Relaxed structures: I41/amd Sn(101) on I41md TaP(101)

4 cells of Sn(101) on 4 of TaP(101), with [10-1] along [010]; the film is strained by +1.3% and −0.2% in the plane and −0.2% along its normal. The learned potential PET-MAD placed the film on the substrate, for up to three pairs of terminations. DFT then relaxed up to 6 Å on each side of the interface, with the rest of the substrate held and the rest of the film rigid, and the same atoms of each slab alone.

The interface (P32Sn40Ta32), relaxed in r2SCAN+rVV10:
104
Lattice="-6.6354 0 0 0 -11.8246 0 0 0 38.4" pbc="T T F"
P -4.989 -10.051 6.661
P -1.671 -10.051 6.661
P -3.33 -4.138 6.661
P -0.012 -4.138 6.661
Ta -3.317 -6.183 7.894
Ta 0 -6.183 7.894
Ta -4.976 -0.271 7.894
Ta -1.658 -0.271 7.894
Ta -3.318 -9.549 8.516
Ta 0 -9.549 8.516
Ta -4.977 -3.637 8.516
Ta -1.659 -3.637 8.516
P -4.976 -7.679 8.995
P -1.658 -7.679 8.995
P -3.317 -1.767 8.995
P 0 -1.767 8.995
P -4.977 -10.852 9.927
P -1.66 -10.852 9.927
P -3.319 -4.939 9.927
P -0.001 -4.939 9.927
Ta -6.635 -7.256 10.924
Ta -3.317 -7.256 10.924
Ta -4.976 -1.344 10.924
Ta -1.658 -1.344 10.924
Ta -3.317 -10.424 11.743
Ta 0 -10.424 11.743
Ta -4.976 -4.511 11.743
Ta -1.658 -4.511 11.743
P -4.976 -8.611 12.254
P -1.659 -8.611 12.254
P -3.318 -2.698 12.254
P 0 -2.698 12.254
P -4.976 -11.8 13.05
P -1.659 -11.8 13.05
P -3.318 -5.887 13.05
P 0 -5.887 13.05
Ta -6.634 -8.178 14.118
Ta -3.316 -8.178 14.117
Ta -4.979 -2.264 14.119
Ta -1.661 -2.264 14.12
Ta -6.629 -11.371 14.912
Ta -3.312 -11.37 14.912
Ta -4.983 -5.456 14.912
Ta -1.666 -5.455 14.91
P -4.973 -9.552 15.445
P -1.654 -9.553 15.446
P -3.324 -3.637 15.446
P -0.006 -3.639 15.447
P -3.331 -6.831 16.247
P -0.015 -6.833 16.248
P -4.962 -0.919 16.254
P -1.651 -0.916 16.252
Ta -6.63 -9.107 17.293
Ta -3.309 -9.1 17.291
Ta -4.988 -3.191 17.296
Ta -1.669 -3.187 17.293
Ta -5.001 -6.438 18.068
Ta -1.678 -6.439 18.071
Ta -6.62 -0.517 18.07
Ta -3.295 -0.521 18.085
P -4.936 -10.538 18.495
P -1.64 -10.532 18.527
P -3.348 -4.633 18.493
P -0.033 -4.629 18.503
Sn -3.357 -7.858 20.093
Sn -0.032 -7.786 20.136
Sn -4.977 -1.906 20.113
Sn -1.62 -1.921 20.11
Sn -6.516 -10.65 20.612
Sn -5.023 -4.785 20.648
Sn -1.744 -4.795 20.657
Sn -3.233 -10.724 20.76
Sn -3.735 -7.6 23.143
Sn -4.408 -1.68 23.141
Sn -0.696 -7.633 23.209
Sn -1.4 -1.734 23.183
Sn -0.896 -10.638 23.434
Sn -0.718 -4.654 23.529
Sn -4.573 -10.513 23.709
Sn -4.427 -4.689 23.665
Sn -2.538 -10.573 25.919
Sn -5.856 -7.617 25.919
Sn -2.538 -4.661 25.919
Sn -5.856 -1.705 25.919
Sn -6.22 -10.574 26.581
Sn -2.902 -7.618 26.581
Sn -6.22 -4.662 26.581
Sn -2.902 -1.706 26.581
Sn -4.108 -10.576 28.865
Sn -0.79 -7.62 28.865
Sn -4.108 -4.664 28.865
Sn -0.79 -1.708 28.865
Sn -1.088 -10.575 29.293
Sn -4.405 -7.619 29.293
Sn -1.088 -4.663 29.293
Sn -4.405 -1.706 29.293
Sn -5.688 -10.572 31.556
Sn -2.37 -7.616 31.556
Sn -5.688 -4.66 31.556
Sn -2.37 -1.704 31.556
Sn -2.729 -10.571 31.893
Sn -6.047 -7.615 31.893
Sn -2.729 -4.659 31.893
Sn -6.047 -1.703 31.893

The strained slab of I41/amd Sn(101) alone (Sn40), relaxed in r2SCAN+rVV10:
40
Lattice="-6.6354 0 0 0 -11.8246 0 0 0 25.6" pbc="T T F"
Sn -5.923 -10.684 7.28
Sn -2.605 -7.729 7.28
Sn -5.923 -4.772 7.28
Sn -2.605 -1.816 7.28
Sn -2.981 -10.685 7.488
Sn -6.298 -7.728 7.488
Sn -2.981 -4.772 7.488
Sn -6.298 -1.816 7.488
Sn -1.032 -10.681 9.79
Sn -4.349 -7.725 9.79
Sn -1.032 -4.769 9.79
Sn -4.349 -1.812 9.79
Sn -4.613 -10.681 10.196
Sn -1.295 -7.725 10.196
Sn -4.613 -4.769 10.196
Sn -1.295 -1.812 10.196
Sn -2.547 -10.675 12.461
Sn -5.864 -7.718 12.461
Sn -2.547 -4.762 12.461
Sn -5.864 -1.806 12.461
Sn -6.228 -10.675 13.124
Sn -2.91 -7.719 13.124
Sn -6.228 -4.763 13.124
Sn -2.91 -1.807 13.124
Sn -4.116 -10.678 15.407
Sn -0.799 -7.721 15.407
Sn -4.116 -4.765 15.407
Sn -0.799 -1.809 15.407
Sn -1.096 -10.676 15.836
Sn -4.414 -7.72 15.836
Sn -1.096 -4.764 15.836
Sn -4.414 -1.808 15.836
Sn -5.696 -10.674 18.098
Sn -2.379 -7.718 18.098
Sn -5.696 -4.761 18.098
Sn -2.379 -1.805 18.098
Sn -2.737 -10.673 18.435
Sn -6.055 -7.717 18.435
Sn -2.737 -4.76 18.435
Sn -6.055 -1.804 18.435

The interface (P32Sn40Ta32), relaxed in r2SCAN+rVV10:
104
Lattice="-6.6354 0 0 0 -11.8246 0 0 0 38.4" pbc="T T F"
Ta -3.321 -5.976 6.754
Ta -0.003 -5.976 6.754
Ta -4.98 -0.064 6.754
Ta -1.662 -0.064 6.754
Ta -3.318 -9.58 7.431
Ta 0 -9.58 7.431
Ta -4.977 -3.668 7.431
Ta -1.659 -3.668 7.431
P -4.976 -7.64 7.706
P -1.659 -7.64 7.706
P -3.317 -1.728 7.706
P 0 -1.728 7.706
P -4.977 -10.787 8.825
P -1.659 -10.787 8.825
P -3.318 -4.875 8.825
P 0 -4.875 8.825
Ta -6.635 -7.22 9.706
Ta -3.317 -7.22 9.706
Ta -4.976 -1.307 9.706
Ta -1.658 -1.307 9.706
Ta -3.317 -10.383 10.613
Ta 0 -10.383 10.613
Ta -4.976 -4.471 10.613
Ta -1.658 -4.471 10.613
P -4.977 -8.543 11.069
P -1.659 -8.543 11.069
P -3.318 -2.631 11.069
P -0.001 -2.631 11.069
P -4.976 -11.8 11.875
P -1.659 -11.8 11.875
P -3.318 -5.887 11.875
P 0 -5.887 11.875
Ta -3.318 -8.171 12.936
Ta 0 -8.171 12.936
Ta -4.976 -2.258 12.936
Ta -1.659 -2.258 12.936
Ta -3.318 -11.361 13.746
Ta 0 -11.358 13.745
Ta -4.975 -5.439 13.738
Ta -1.658 -5.438 13.737
P -4.971 -9.537 14.266
P -1.661 -9.54 14.263
P -3.317 -3.617 14.284
P -0.002 -3.618 14.28
P -6.634 -6.816 15.032
P -3.315 -6.816 15.034
P -4.98 -0.898 15.062
P -1.659 -0.898 15.065
Ta -3.308 -9.081 16.143
Ta -0.003 -9.091 16.124
Ta -4.984 -3.169 16.16
Ta -1.657 -3.17 16.167
Ta -4.971 -6.305 16.851
Ta -1.656 -6.302 16.853
Ta -3.324 -0.371 16.899
Ta -0.006 -0.38 16.905
P -4.973 -10.393 17.514
P -6.632 -4.509 17.539
P -3.325 -4.508 17.522
P -1.649 -10.394 17.551
P -6.628 -7.674 18.083
P -3.292 -7.661 18.129
P -4.982 -1.804 18.177
P -1.695 -1.792 18.196
Sn -4.667 -10.394 20.165
Sn -1.349 -10.339 20.242
Sn -3.248 -4.499 20.193
Sn -0.244 -4.509 20.244
Sn -0.046 -1.392 20.226
Sn -3.389 -1.451 20.309
Sn -0.006 -7.513 20.585
Sn -3.692 -7.443 20.645
Sn -5.196 -4.514 22.906
Sn -1.889 -7.532 23.017
Sn -1.751 -1.641 23.098
Sn -4.963 -10.443 23.201
Sn -2.022 -10.494 23.366
Sn -2.225 -4.579 23.514
Sn -5.44 -1.574 23.501
Sn -5.551 -7.471 23.662
Sn -0.068 -10.467 25.691
Sn -3.385 -7.511 25.691
Sn -0.068 -4.555 25.691
Sn -3.385 -1.599 25.691
Sn -3.749 -10.468 26.354
Sn -0.431 -7.512 26.354
Sn -3.749 -4.556 26.354
Sn -0.431 -1.6 26.354
Sn -1.637 -10.47 28.637
Sn -4.955 -7.514 28.637
Sn -1.637 -4.558 28.637
Sn -4.955 -1.602 28.637
Sn -5.252 -10.469 29.066
Sn -1.935 -7.513 29.066
Sn -5.252 -4.557 29.066
Sn -1.935 -1.601 29.066
Sn -3.217 -10.467 31.328
Sn -6.535 -7.51 31.328
Sn -3.217 -4.554 31.328
Sn -6.535 -1.598 31.328
Sn -0.259 -10.466 31.665
Sn -3.576 -7.509 31.665
Sn -0.259 -4.553 31.665
Sn -3.576 -1.597 31.665
